Relaxed point defects in Li4In6Se11 (C2)

Each is one defect in a periodic cell, named by the atoms that it adds and removes. Nearby atoms may have rearranged, and its site needn't be the most stable one. Unless it was free, the lattice is the bulk crystal's, which may come from another functional.

As in place of one Se atom (AsIn18Li12Se32, charge +1), relaxed in r2SCAN+rVV10:
63
Lattice="-6.5901 8.7992 -0.0194 -6.5901 -8.7992 -0.0194 -3.9227 0 14.44" pbc="T T T"
As -8.199 2.014 0.2
Se -1.771 -1.421 0.527
Se -8.347 -4.294 0.573
In -10.571 2.869 1.021
In -10.471 -3.003 1.143
In -3.912 -0.123 1.151
Se -5.985 -1.529 1.748
Se -12.555 1.401 1.746
Se -5.959 4.411 1.766
Li -7.751 -5.776 2.495
Li -7.799 5.959 2.495
Li -7.649 0.053 2.597
Se -9.722 -1.373 3.187
Se -3.164 1.5 3.173
Se -9.796 4.45 3.153
In -5.278 -2.845 3.821
In -11.846 0.112 3.813
In -5.234 3.051 3.781
Se -7.168 1.479 4.542
Se -7.162 7.285 4.532
Se -7.162 -4.465 4.582
In -9.14 -2.946 5.232
In -2.58 -0.041 5.216
In -9.193 2.945 5.214
Se -11.147 -4.427 5.884
Se -4.595 -1.488 5.926
Se -11.162 1.444 5.93
Li -6.539 0 6.514
Li -6.524 5.826 6.492
Li -6.541 -5.904 6.581
Se -8.586 -7.298 7.193
Se -8.524 -1.399 7.22
Se -8.547 4.483 7.203
Li -10.598 -5.912 7.849
Li -10.554 -0.034 7.877
Li -10.575 5.828 7.854
Se -12.509 -1.534 8.442
Se -5.953 1.407 8.522
Se -5.891 -4.466 8.579
In -14.599 -0.175 9.054
In -7.95 -3.008 9.167
In -7.959 2.901 9.168
Se -9.948 -4.489 9.824
Se -9.916 1.365 9.893
Se -9.972 7.154 9.903
In -11.831 -2.856 10.573
In -5.223 0.07 10.625
In -11.952 2.806 10.571
Se -14.085 1.411 11.084
Se -7.269 -1.527 11.229
Se -7.313 4.391 11.241
Li -9.367 -5.768 11.903
Li -9.231 0.014 11.921
Li -9.084 6.041 12.013
Se -11.106 -1.512 12.597
Se -4.474 1.354 12.678
Se -11.481 3.776 13.018
In -13.105 0.014 13.156
In -6.506 2.795 13.301
In -6.781 -3.09 13.365
Se -8.672 1.536 13.817
Se -8.975 -4.247 13.851
Se -15.231 -1.256 13.892

As in place of one Se atom (AsIn18Li12Se32, charge +3), loosely relaxed in r2SCAN+rVV10:
63
Lattice="-6.5901 8.7992 -0.0194 -6.5901 -8.7992 -0.0194 -3.9227 0 14.44" pbc="T T T"
Se -8.316 -4.417 0.56
Se -1.646 -1.444 0.579
In -10.396 -2.971 1.142
In -3.873 -0.304 1.119
Se -5.999 -7.243 1.704
In -5.242 -4.784 1.686
Se -5.876 4.368 1.666
Se -5.802 -2.002 1.837
Li -8.044 -5.961 2.531
Li -7.741 5.85 2.491
Li -7.641 -0.314 2.555
Se -9.799 -1.398 3.222
Se -3.328 1.311 3.19
Se -9.82 4.532 3.35
In -5.294 3.016 3.739
In -11.909 0.189 3.771
In -5.212 -2.772 4.304
Se -7.223 1.378 4.364
Se -7.189 -4.462 4.52
Se -7.167 7.288 4.493
In -9.211 -2.985 5.244
In -9.197 2.8 5.249
In -2.544 -0.042 5.286
Se -11.175 -4.52 5.862
Se -11.224 1.401 5.937
Se -4.595 -1.317 6.243
Li -6.572 -5.902 6.523
Li -6.65 0.112 6.497
Li -6.505 5.797 6.463
Se -8.565 -7.272 7.225
Se -8.54 -1.432 7.196
Se -8.52 4.424 7.156
Li -10.576 -5.872 7.912
Li -10.589 -0.124 7.851
Li -10.484 5.786 7.953
Se -5.907 -4.42 8.451
Se -12.511 -1.629 8.485
Se -5.946 1.462 8.495
In -14.572 -0.214 9.017
In -7.97 -3.032 9.143
In -7.954 2.921 9.186
Se -9.89 1.321 9.823
Se -9.958 -4.453 9.937
Se -9.944 7.164 9.969
In -11.915 2.806 10.362
In -5.222 0.094 10.549
In -11.865 -2.844 10.686
Se -14.028 1.422 10.989
Se -7.307 -1.484 11.184
Se -7.363 4.38 11.312
Li -9.426 -5.97 11.827
Li -9.302 0.02 11.915
Li -8.896 6.278 12.058
Se -11.131 -1.476 12.729
Se -4.578 1.285 12.7
Se -11.173 3.91 12.69
In -6.358 -2.918 13.131
In -13.052 0.207 13.155
In -6.633 2.703 13.302
Se -8.002 -4.938 13.746
Se -8.797 1.406 13.935
Se -15.134 -1.088 14.019
As -12.502 2.675 14.345

As in place of one Se atom (AsIn18Li12Se32, atomic moments summing to 0.5 μB), loosely relaxed in r2SCAN+rVV10:
63
Lattice="-6.5901 8.7992 -0.0194 -6.5901 -8.7992 -0.0194 -3.9227 0 14.44" pbc="T T T"
Se -1.781 -1.377 0.544
As -8.2 1.692 0.507
Se -8.372 -4.305 0.561
In -10.49 2.789 1.035
In -10.524 -3.034 1.103
In -3.948 -0.141 1.135
Se -12.576 1.417 1.726
Se -6.006 -1.55 1.764
Se -6.001 4.377 1.773
Li -7.78 -5.784 2.481
Li -7.824 5.962 2.484
Li -7.7 0.065 2.568
Se -9.763 -1.405 3.161
Se -3.191 1.489 3.182
Se -9.797 4.44 3.169
In -5.275 -2.861 3.818
In -11.867 0.109 3.773
In -5.267 3.03 3.795
Se -7.175 7.283 4.531
Se -7.187 -4.465 4.561
Se -7.177 1.443 4.576
In -9.165 -2.943 5.213
In -2.583 -0.035 5.237
In -9.192 2.935 5.219
Se -11.168 -4.422 5.886
Se -4.597 -1.494 5.926
Se -11.18 1.436 5.902
Li -6.551 -5.902 6.546
Li -6.541 -0.017 6.536
Li -6.542 5.841 6.503
Se -8.569 -7.291 7.21
Se -8.554 -1.389 7.2
Se -8.552 4.478 7.205
Li -10.574 -5.894 7.844
Li -10.579 -0.025 7.864
Li -10.565 5.854 7.869
Se -5.911 -4.438 8.504
Se -12.52 -1.526 8.454
Se -5.924 1.421 8.5
In -14.55 -0.096 9.143
In -7.944 -2.981 9.156
In -7.94 2.891 9.166
Se -9.929 -4.484 9.825
Se -9.925 1.389 9.851
Se -9.936 7.207 9.896
In -11.833 -2.866 10.573
In -5.224 0.071 10.609
In -11.866 2.965 10.576
Se -7.298 -1.476 11.21
Se -13.952 1.46 11.159
Se -7.33 4.405 11.222
Li -9.302 -5.771 11.906
Li -9.279 0.044 11.9
Li -9.347 5.855 12.009
Se -11.073 -1.561 12.595
Se -4.477 1.388 12.646
Se -11.211 4.131 12.766
In -6.628 -3.086 13.295
In -13.079 -0.065 13.26
In -6.532 2.796 13.272
Se -8.814 -4.275 13.85
Se -15.262 -1.344 13.8
Se -8.703 1.547 13.818

As in place of one Se atom (AsIn18Li12Se32, charge +2, atomic moments summing to 0.6 μB), loosely relaxed in r2SCAN+rVV10:
63
Lattice="-6.5901 8.7992 -0.0194 -6.5901 -8.7992 -0.0194 -3.9227 0 14.44" pbc="T T T"
As -8.127 2.149 0.08
Se -1.796 -1.389 0.519
Se -8.345 -4.329 0.554
In -10.433 -2.941 1.139
In -3.935 -0.107 1.19
In -10.498 2.935 1.157
Se -5.97 -1.589 1.725
Se -12.444 1.376 1.743
Se -5.893 4.391 1.708
Li -7.703 -5.819 2.469
Li -7.73 5.968 2.453
Li -7.629 -0.039 2.661
Se -9.707 -1.393 3.217
Se -3.144 1.507 3.172
Se -9.73 4.492 3.207
In -5.272 -2.852 3.844
In -5.211 3.072 3.78
In -11.821 0.104 3.856
Se -7.144 1.489 4.517
Se -7.148 7.28 4.52
Se -7.151 -4.493 4.552
In -9.122 -2.982 5.246
In -2.564 -0.047 5.215
In -9.165 2.93 5.246
Se -11.15 -4.427 5.892
Se -4.591 -1.477 5.924
Se -11.149 1.451 5.952
Li -6.543 0.007 6.504
Li -6.523 5.832 6.496
Li -6.549 -5.913 6.56
Se -8.585 -7.299 7.19
Se -8.528 -1.403 7.208
Se -8.544 4.487 7.215
Li -10.606 -5.925 7.846
Li -10.552 -0.047 7.882
Li -10.569 5.842 7.854
Se -5.912 -4.434 8.521
Se -12.518 -1.527 8.451
Se -5.971 1.413 8.513
In -7.984 -3.021 9.148
In -14.608 -0.167 9.06
In -7.982 2.89 9.17
Se -9.963 -4.512 9.84
Se -9.943 1.362 9.899
Se -9.983 7.167 9.916
In -11.969 2.841 10.49
In -11.85 -2.874 10.556
In -5.256 0.065 10.602
Se -14.077 1.435 11.085
Se -7.324 -1.512 11.202
Se -7.363 4.411 11.233
Li -9.425 -5.82 11.92
Li -9.291 -0.006 11.923
Li -9.083 6.113 12.022
Se -11.105 -1.6 12.632
Se -4.572 1.331 12.694
Se -11.488 3.914 12.894
In -13.013 0.05 13.107
In -6.818 -3.018 13.335
In -6.585 2.822 13.26
Se -8.76 1.525 13.836
Se -8.948 -4.315 13.89
Se -15.162 -1.174 13.902

As in place of one Se atom (AsIn36Li24Se65, charge -1), relaxed in r2SCAN+rVV10:
126
Lattice="-13.1801 -5.8661 -0.0388 3.9227 -5.8661 -14.44 6.5901 -14.6653 0.0194" pbc="T T T"
Se -4.449 -21.891 -13.882
Se 2.133 -18.983 -13.867
Se -4.457 -16.044 -13.866
Se 2.12 -13.094 -13.855
As -4.196 -10.053 -13.875
Se 2.149 -7.226 -13.869
In 0.107 -23.745 -13.376
In 6.559 -20.673 -13.277
In -0.038 -17.753 -13.304
In -6.633 -14.784 -13.338
In 6.55 -14.805 -13.286
In -0.066 -11.867 -13.306
Se -2.098 -24.981 -12.68
Se 4.494 -22.061 -12.643
Se -2.102 -19.131 -12.642
Se 4.488 -16.202 -12.641
Se -2.118 -13.257 -12.636
Se 4.492 -10.333 -12.641
Li -3.875 -23.381 -11.956
Li 2.68 -20.464 -11.926
Li -3.894 -17.521 -11.938
Li 2.695 -14.585 -11.931
Li -3.893 -11.617 -11.922
Li 2.699 -8.715 -11.934
Se -5.874 -19.056 -11.258
Se -5.864 -13.178 -11.263
Se 0.707 -21.986 -11.243
Se 7.319 -19.04 -11.22
Se 0.728 -16.13 -11.239
Se 0.713 -10.246 -11.245
In -7.947 -11.629 -10.68
In -1.336 -20.469 -10.619
In 5.231 -17.525 -10.604
In -1.352 -14.595 -10.625
In 5.233 -11.65 -10.607
In -1.379 -8.729 -10.624
Se -3.266 -22.065 -9.885
Se 3.327 -19.138 -9.865
Se -3.265 -16.197 -9.878
Se 3.324 -13.262 -9.866
Se 3.338 -7.395 -9.87
Se -3.261 -10.328 -9.828
In -5.245 -20.57 -9.2
In 1.335 -17.644 -9.182
In -5.259 -14.694 -9.215
In 1.333 -11.763 -9.193
In -5.265 -8.811 -9.219
In 1.347 -5.907 -9.195
Se -0.676 -19.101 -8.498
Se -7.255 -16.184 -8.524
Se 5.922 -16.177 -8.492
Se -0.658 -13.25 -8.503
Se -7.253 -10.317 -8.538
Se -0.664 -7.373 -8.516
Li -2.621 -17.62 -7.903
Li 3.978 -14.689 -7.891
Li -2.604 -11.771 -7.879
Li -9.202 -8.836 -7.939
Li 3.984 -8.824 -7.9
Li -2.615 -5.895 -7.906
Se -4.627 -18.998 -7.241
Se 1.969 -16.066 -7.219
Se -4.626 -13.14 -7.234
Se 1.968 -10.189 -7.229
Se -4.63 -7.26 -7.227
Se 1.963 -4.339 -7.221
Li -6.632 -17.626 -6.56
Li -6.639 -11.766 -6.579
Li -0.051 -8.825 -6.554
Li -0.057 -20.558 -6.54
Li 6.541 -17.628 -6.532
Li -0.048 -14.702 -6.54
Se -8.58 -13.256 -5.968
Se -8.594 -7.385 -5.982
Se -1.994 -16.183 -5.94
Se 4.596 -13.241 -5.928
Se -1.989 -10.309 -5.929
Se -1.998 -4.443 -5.944
In -3.994 -14.707 -5.263
In 2.593 -11.758 -5.259
In -4.011 -8.842 -5.272
In 2.595 -5.911 -5.254
In -3.982 -20.546 -5.249
In 2.578 -17.638 -5.245
Se 0.596 -19.132 -4.565
Se -5.981 -16.209 -4.578
Se 7.199 -16.197 -4.569
Se 0.606 -13.254 -4.582
Se -5.988 -10.35 -4.605
Se 0.605 -7.408 -4.576
In -7.887 -8.713 -3.861
In -1.34 -17.547 -3.807
In -7.881 -14.592 -3.847
In 5.299 -14.594 -3.815
In -1.315 -11.667 -3.817
In -1.303 -5.796 -3.833
Se -3.369 -19.095 -3.183
Se 3.215 -16.119 -3.197
Se -3.391 -13.192 -3.204
Se -9.967 -10.262 -3.248
Se 3.213 -10.252 -3.197
Se -3.383 -7.321 -3.217
Li -5.324 -17.527 -2.506
Li 1.259 -14.555 -2.522
Li -5.363 -11.649 -2.523
Li 1.229 -8.724 -2.506
Li -5.377 -5.803 -2.522
Li 1.245 -2.856 -2.527
Se -0.553 -16.137 -1.85
Se -7.151 -13.272 -1.807
Se 6.042 -13.274 -1.779
Se -0.566 -10.337 -1.785
Se -7.125 -7.456 -1.824
Se -0.543 -4.476 -1.804
In -9.211 -11.865 -1.176
In -2.631 -8.939 -1.151
In -2.605 -3.079 -1.155
In -2.662 -14.854 -1.132
In 3.985 -11.876 -1.135
In -9.09 -5.962 -0.955
Se -11.337 -7.245 -0.66
Se 1.803 -13.091 -0.571
Se -4.805 -10.166 -0.584
Se 1.789 -7.232 -0.58
Se -4.794 -4.289 -0.611
Se -4.824 -16.055 -0.548
